Relaxed point defects in Sr4SbTe2Br (I4/mmm)

Each is one defect in a periodic cell, named by the atoms that it adds and removes. Nearby atoms may have rearranged, and its site needn't be the most stable one. Unless it was free, the lattice is the bulk crystal's, which may come from another functional.

One Br vacancy (Br7Sb8Sr32Te16, net moment 1 μB), relaxed in r2SCAN+rVV10:
63
Lattice="-13.1982 0 0 -13.1982 -13.1982 0 6.5991 6.5991 13.3631" pbc="T T T"
Sr -19.797 -9.899 0.003
Br -16.498 -9.899 0
Br -9.899 -9.899 0
Sr -16.497 -6.599 0.003
Sb -13.198 -6.599 0
Sr -9.899 -6.599 0.003
Sb -6.599 -6.599 0.007
Br -9.899 -3.3 0
Sr -6.599 -3.299 0.003
Br -3.3 -3.3 0
Sb -6.599 0 0
Sr -13.198 -6.599 3.207
Sr -6.599 -6.599 3.215
Sr -6.599 0 3.207
Sr 0 0 3.197
Te -19.797 -9.899 3.343
Te -13.198 -9.896 3.336
Te -16.498 -6.599 3.343
Te -9.899 -6.599 3.343
Te -13.198 -3.302 3.336
Te -6.599 -3.299 3.343
Te -9.896 0 3.336
Te -3.302 0 3.336
Sr -16.496 -9.9 3.47
Sr -9.9 -9.9 3.47
Sr -9.9 -3.298 3.47
Sr -3.298 -3.298 3.47
Sr -13.198 -9.89 6.682
Sr -16.497 -6.599 6.682
Br -13.198 -6.599 6.682
Sr -9.899 -6.599 6.682
Br -6.599 -6.599 6.682
Sr -13.198 -3.309 6.682
Sb -9.9 -3.298 6.682
Sr -6.599 -3.299 6.682
Sb -3.298 -3.298 6.682
Sr -9.89 0 6.682
Br -6.599 0 6.682
Sr -3.309 0 6.682
Sr -6.599 3.299 6.682
Sb -3.298 3.298 6.682
Sb 3.298 3.298 6.682
Sr -9.9 -3.298 9.893
Sr -3.298 -3.298 9.893
Sr -3.298 3.298 9.893
Sr 3.298 3.298 9.893
Te -16.498 -6.599 10.02
Te -9.899 -6.599 10.02
Te -13.198 -3.302 10.028
Te -6.599 -3.299 10.02
Te -9.896 0 10.028
Te -3.302 0 10.028
Te -6.599 3.299 10.02
Te 0 3.302 10.028
Sr -6.599 -6.599 10.148
Sr -13.198 -6.599 10.156
Sr -6.599 0 10.156
Sr 0 0 10.166
Sr -16.497 -6.599 13.36
Sr -9.899 -6.599 13.36
Sb -6.599 -6.599 13.356
Sr -6.599 -3.299 13.36
Sr -6.599 3.299 13.36
